Relaxed structures: Zn0.125Cd0.1875Mg0.6875S/Hg0.0625Mg0.9375S0.625Se0.375 on Hg0.3125Mg0.6875S(001)

Each layer is strained to the substrate's lattice, and an alloy is one quasirandom cell.

Bulk Zn0.125Cd0.1875Mg0.6875S, strained in its (001) plane (3 Cd, 11 Mg, 16 S and 2 Zn atoms), relaxed in r2SCAN+rVV10:
32
Lattice="8.102 0 0 0 8.102 0 0 0 11.0817" pbc="T T T"
Mg 8.095 4.064 0.64
Mg 4.058 8.097 0.646
Mg 8.083 8.095 0.646
Mg 4.052 4.071 0.674
S 2.019 0.007 1.972
S 2.018 4.046 2.004
S 6.074 4.06 2.075
S 6.071 8.096 2.061
Cd 2.033 2.009 3.515
Mg 6.069 2.019 3.469
Cd 2.034 6.094 3.498
Mg 6.074 6.085 3.46
S 8.039 2.017 4.939
S 4.119 6.128 4.936
S 8.034 6.068 4.9
S 4.107 1.962 4.979
Mg 4.054 4.066 6.278
Mg 8.096 4.06 6.281
Zn 4.078 8.073 6.266
Mg 8.095 8.071 6.277
S 6.072 4.061 7.64
S 2.026 4.17 7.627
S 2.097 7.987 7.567
S 6.022 8.092 7.602
Cd 2.039 2.01 8.975
Mg 6.058 2.023 8.958
Zn 2.048 6.098 8.987
Mg 6.07 6.081 8.997
S 0.062 6.089 10.304
S 3.997 6.078 10.332
S 4.115 2.038 10.417
S 8.032 2.022 10.385

Bulk Hg0.0625Mg0.9375S0.625Se0.375, strained in its (001) plane (1 Hg, 15 Mg, 10 S and 6 Se atoms), relaxed in r2SCAN+rVV10:
32
Lattice="8.102 0 0 0 8.102 0 0 0 11.643" pbc="T T T"
Mg 4.12 0.003 0.594
Mg 4.111 4.049 0.63
Hg 8.066 0.055 0.71
Mg 8.043 3.977 0.736
Se 2.054 4.03 2.149
S 6.046 4.029 2.146
Se 2.14 0.02 2.203
S 5.97 0.018 2.191
Mg 6.064 6.07 3.532
Mg 5.984 2.03 3.596
Mg 2.084 2.043 3.738
Mg 2.026 6.06 3.678
S 4.073 2.029 5.149
Se 8.054 2.026 5.128
Se 8.059 6.077 5.139
Se 4.084 6.074 5.155
Mg 4.054 0.068 6.615
Mg 4.054 3.984 6.616
Mg 8.093 0.004 6.681
Mg 8.089 4.048 6.683
S 2.046 0.023 8.042
S 6.053 0.023 8.046
S 2.049 4.031 8.03
S 6.046 4.032 8.037
Mg 6.07 2.031 9.45
Mg 2.119 6.076 9.4
Mg 6.01 6.077 9.386
Mg 2.041 2.03 9.466
S 8.093 2.108 10.811
Se 0.001 5.996 10.819
S 4.069 2.032 10.864
S 4.075 6.071 10.869

A superlattice of the two layers (5 Cd, 2 Hg, 39 Mg, 37 S, 11 Se and 2 Zn atoms), relaxed in r2SCAN:
96
Lattice="8.102 0 0 0 8.102 0 0 0 34.0932" pbc="T T T"
Mg 8.052 0.008 0.709
Mg 4.091 0.058 0.661
Mg 4.087 3.991 0.701
Mg 8.049 4.04 0.747
S 2.033 0.018 1.971
S 2.034 4.031 2.014
S 6.058 0.024 2.123
S 6.048 4.024 2.169
Cd 2.038 2.004 3.54
Cd 2.049 6.095 3.491
Mg 6.054 6.094 3.481
Mg 6.062 2.004 3.558
S 8.037 6.077 4.888
S 4.095 1.965 5.022
S 8.052 2.023 4.971
S 4.116 6.132 4.955
Mg 4.061 4.076 6.289
Mg 8.091 4.081 6.279
Zn 4.076 8.072 6.287
Mg 8.098 8.069 6.276
S 6.078 4.057 7.647
S 2.025 4.172 7.619
S 2.09 7.986 7.567
S 6.032 8.096 7.6
Cd 2.04 2.011 8.968
Mg 6.063 2.014 8.964
Zn 2.048 6.096 8.976
Mg 6.068 6.089 8.978
S 0.06 6.099 10.277
S 4.002 6.089 10.303
S 4.118 2.019 10.412
S 8.038 2.015 10.384
Mg 4.06 4.082 11.695
Mg 8.1 4.082 11.678
Mg 4.059 8.077 11.725
Mg 8.099 8.081 11.715
S 2.029 4.066 13.019
S 6.08 4.082 13.075
S 2.026 8.094 13.059
S 6.082 8.078 13.11
Mg 6.069 2.039 14.433
Cd 2.046 2.043 14.54
Mg 6.079 6.069 14.496
Cd 2.029 6.067 14.575
S 8.01 2.114 15.899
S 4.157 2.033 15.954
S 8.015 5.998 15.959
S 4.146 6.07 15.981
Mg 4.147 0.007 17.316
Mg 4.139 4.046 17.348
Hg 8.039 0.034 17.386
Mg 8.018 4.031 17.397
Se 2.04 4.031 18.792
Se 2.123 0.014 18.855
S 5.975 0.014 18.917
S 6.061 4.034 18.854
Mg 6.062 6.063 20.227
Mg 6.005 2.038 20.283
Mg 2.022 6.054 20.317
Mg 2.079 2.045 20.373
S 4.064 2.031 21.783
Se 8.073 2.027 21.785
Se 4.066 6.071 21.805
Se 8.072 6.075 21.796
Mg 4.05 0.072 23.235
Mg 4.051 3.978 23.239
Mg 8.097 0.005 23.317
Mg 8.095 4.045 23.32
S 6.042 4.026 24.646
S 2.049 0.025 24.661
S 6.046 0.024 24.654
S 2.053 4.027 24.651
Mg 6.058 2.028 26.047
Mg 2.109 6.074 25.995
Mg 5.991 6.075 25.971
Mg 2.04 2.03 26.073
S 8.085 2.099 27.389
Se 8.087 5.991 27.394
S 4.064 2.027 27.456
S 4.064 6.075 27.456
Mg 4.114 0.002 28.821
Mg 4.102 4.048 28.838
Hg 8.067 0.045 28.928
Mg 8.038 3.968 28.935
Se 2.047 4.024 30.344
S 6.041 4.025 30.329
Se 2.138 0.02 30.421
S 5.966 0.019 30.399
Mg 6.057 6.057 31.702
Mg 5.981 2.041 31.778
Mg 2.094 2.05 31.939
Mg 2.024 6.049 31.864
S 4.089 2.04 33.329
Se 8.042 2.036 33.283
Se 4.094 6.059 33.32
Se 8.042 6.063 33.299
